Relaxed surfaces of Na3SbSe4 (I-43m)

Miller indices refer to the conventional cell with roughly a = 7.4 Å. A slab's termination, or an adsorbate's site, needn't be the most stable one. Unless it was free, the lattice is the bulk crystal's, which may come from another functional.

A (100) slab (9 Na, 3 Sb and 12 Se atoms), relaxed in r2SCAN+rVV10:
24
Lattice="7.425 0 0 0 7.425 0 0 0 25.1203" pbc="T T F"
Se 5.932 1.493 7.346
Se 1.493 5.932 7.346
Sb 0 0 8.642
Na 3.712 0 8.767
Na 0 3.712 8.767
Na 3.712 3.712 9.03
Se 1.455 1.455 10.096
Se 5.97 5.97 10.096
Se 5.168 2.256 11.154
Se 2.256 5.168 11.154
Na 0 0 12.56
Na 3.712 0 12.56
Na 0 3.712 12.56
Sb 3.712 3.712 12.56
Se 2.256 2.256 13.966
Se 5.168 5.168 13.966
Se 5.97 1.455 15.024
Se 1.455 5.97 15.024
Na 3.712 3.712 16.09
Na 3.712 0 16.353
Na 0 3.712 16.353
Sb 0 0 16.478
Se 1.493 1.493 17.774
Se 5.932 5.932 17.774

A (110) slab (18 Na, 6 Sb and 24 Se atoms), relaxed in r2SCAN+rVV10:
48
Lattice="7.425 0 0 0 10.5005 0 0 0 30.5707" pbc="T T F"
Se 2.634 0 7.875
Na 3.712 2.812 7.922
Se 5.454 5.25 7.932
Na 3.712 7.689 7.922
Na 0.11 0 9.67
Se 1.326 3.268 9.668
Sb 7.241 5.25 9.703
Se 1.326 7.232 9.668
Sb 3.753 0 10.094
Se 5.191 2.011 10.249
Se 5.191 8.489 10.249
Na 3.556 5.25 10.438
Se 6.134 5.25 11.947
Se 2.1 0 11.962
Na 0.078 2.577 12.454
Na 0.078 7.924 12.454
Na 3.735 2.498 12.821
Na 3.735 8.002 12.821
Se 6.01 0 13.266
Se 2.306 5.25 13.258
Sb 0.023 0 15.285
Na 3.736 0 15.285
Se 1.474 2.032 15.285
Se 5.237 3.238 15.285
Na 0.072 5.25 15.285
Sb 3.781 5.25 15.285
Se 5.237 7.262 15.285
Se 1.474 8.469 15.285
Se 6.01 0 17.304
Se 2.306 5.25 17.313
Na 3.735 2.498 17.75
Na 3.735 8.002 17.75
Na 0.078 2.577 18.117
Na 0.078 7.924 18.117
Se 2.1 0 18.609
Se 6.134 5.25 18.623
Na 3.556 5.25 20.133
Se 5.191 2.011 20.322
Se 5.191 8.489 20.322
Sb 3.753 0 20.477
Na 0.11 0 20.901
Se 1.326 3.268 20.902
Sb 7.241 5.25 20.868
Se 1.326 7.232 20.902
Na 3.712 2.812 22.648
Se 5.454 5.25 22.639
Na 3.712 7.689 22.648
Se 2.634 0 22.696

A (310) slab (15 Na, 5 Sb and 20 Se atoms), relaxed in r2SCAN+rVV10 with the first 14 atoms held:
40
Lattice="7.425 0 0 -3.7125 11.7399 0 0 0 26.5599" pbc="T T F"
Se 2.275 8.483 11.461
Se 5.15 0.529 11.841
Na 0 5.87 12.106
Na 3.712 5.87 12.106
Se -2.275 11.21 12.371
Se 2.275 3.257 12.751
Na 0 9.392 13.28
Sb 3.712 9.392 13.28
Se 5.987 3.787 13.809
Se -2.275 7.573 14.189
Na 0 1.174 14.454
Na 3.712 1.174 14.454
Se 1.438 6.514 14.719
Se 2.275 10.301 15.098
Se 1.526 8.516 7.036
Na 4.566 1.544 7.67
Se 2.1 10.652 7.896
Sb -0.185 6.793 8.237
Na 3.441 7.049 8.824
Se 2.141 1.162 9.155
Se 1.317 5.293 9.598
Se 5.074 3.882 9.726
Na 4.103 10.403 9.848
Na 0.181 10.387 9.986
Se -1.478 8.009 10.065
Na 0.018 2.538 10.812
Sb 3.606 2.241 10.889
Na 3.654 4.692 15.341
Sb 0.027 4.679 15.64
Se 1.52 2.842 16.446
Se -1.358 10.775 16.428
Na 0.349 8.434 16.757
Na 3.98 8.704 16.845
Se 5.122 1.764 16.99
Na -0.013 0.233 17.712
Se -0.924 5.757 17.852
Se 4.19 6.045 17.882
Sb 0.111 11.714 18.336
Na 3.501 3.412 18.586
Se 1.855 9.931 18.775

A (321) slab (18 Na, 6 Sb and 24 Se atoms), relaxed in r2SCAN+rVV10 with the first 18 atoms held:
48
Lattice="6.4302 0 0 -2.1434 16.0397 0 0 0 26.7264" pbc="T T F"
Na 2.143 6.301 11.379
Na 4.287 14.321 11.379
Se 5.6 5.655 11.603
Sb 0 3.437 12.371
Se 2.49 3.437 12.371
Na 2.143 11.457 12.371
Se 3.457 8.722 12.692
Se -0.83 11.974 12.818
Na 4.287 0.573 13.363
Na 0 8.593 13.363
Se -0.83 15.967 13.587
Na 4.287 5.728 14.355
Sb 0 13.748 14.355
Se 2.49 13.748 14.355
Se 5.6 2.993 14.676
Se 1.313 6.245 14.803
Na 2.143 2.864 15.348
Na 4.287 10.884 15.348
Se 3.759 0.733 6.923
Na 0.048 1.291 7.644
Se 2.57 2.441 8.055
Sb 2.213 14.416 8.152
Se -1.717 14.689 8.526
Na 0.074 7.017 8.69
Se 3.377 7.101 8.857
Na -0.309 12.183 9.409
Se 3.191 11.276 9.62
Na 4.073 3.979 9.817
Sb 4.076 9.086 10.298
Se 0.134 9.324 10.256
Na 2.109 0.905 10.481
Se 1.411 14.448 10.566
Se 5.627 1.668 10.804
Se 1.213 10.254 15.6
Na 0.123 0.489 16.311
Sb 2.01 8.025 16.378
Se 4.496 8.111 16.411
Se 3.565 0.553 16.635
Se -0.668 13.877 16.991
Na 2.278 13.946 17.304
Se 3.624 4.389 17.354
Na 0.352 4.769 17.384
Se 4.396 12.165 17.888
Na -0.224 10.019 18.121
Se 0.205 2.18 18.552
Sb 4.103 2.174 18.609
Se 1.187 7.563 18.71
Na 3.999 6.642 18.9
